Relaxed structures: P63/mmc Ru(0001) on P-3m1 Ta2C(0001)

4 cells of Ru(0001) on 3 of Ta2C(0001), with [2-1-10] along [1-100]; the film is strained by −0.4% and −0.4% in the plane and +0.4% along its normal. The learned potential PET-MAD placed the film on the substrate, for up to three pairs of terminations. DFT then relaxed up to 6 Å on each side of the interface, with the rest of the substrate held and the rest of the film rigid, and the same atoms of each slab alone.

The strained slab of P63/mmc Ru(0001) alone (Ru24), relaxed in r2SCAN+rVV10:
24
Lattice="0 5.3739 0 -4.6539 -2.6869 0 0 0 24" pbc="T T F"
Ru -3.874 -1.342 6.754
Ru -1.547 0.002 6.754
Ru -3.874 1.345 6.754
Ru -1.547 2.689 6.754
Ru -4.647 -2.681 8.794
Ru -2.32 -1.338 8.794
Ru -4.647 0.005 8.794
Ru -2.32 1.349 8.794
Ru -3.875 -1.344 10.927
Ru -1.548 -0.001 10.927
Ru -3.875 1.343 10.927
Ru -1.548 2.686 10.927
Ru -4.649 -2.683 13.06
Ru -2.321 -1.34 13.06
Ru -4.649 0.003 13.06
Ru -2.321 1.347 13.06
Ru -3.871 -1.341 15.216
Ru -1.544 0.002 15.216
Ru -3.871 1.346 15.216
Ru -1.544 2.689 15.216
Ru -4.648 0.001 17.274
Ru -2.321 1.344 17.274
Ru -4.648 2.688 17.274
Ru -2.321 4.031 17.274
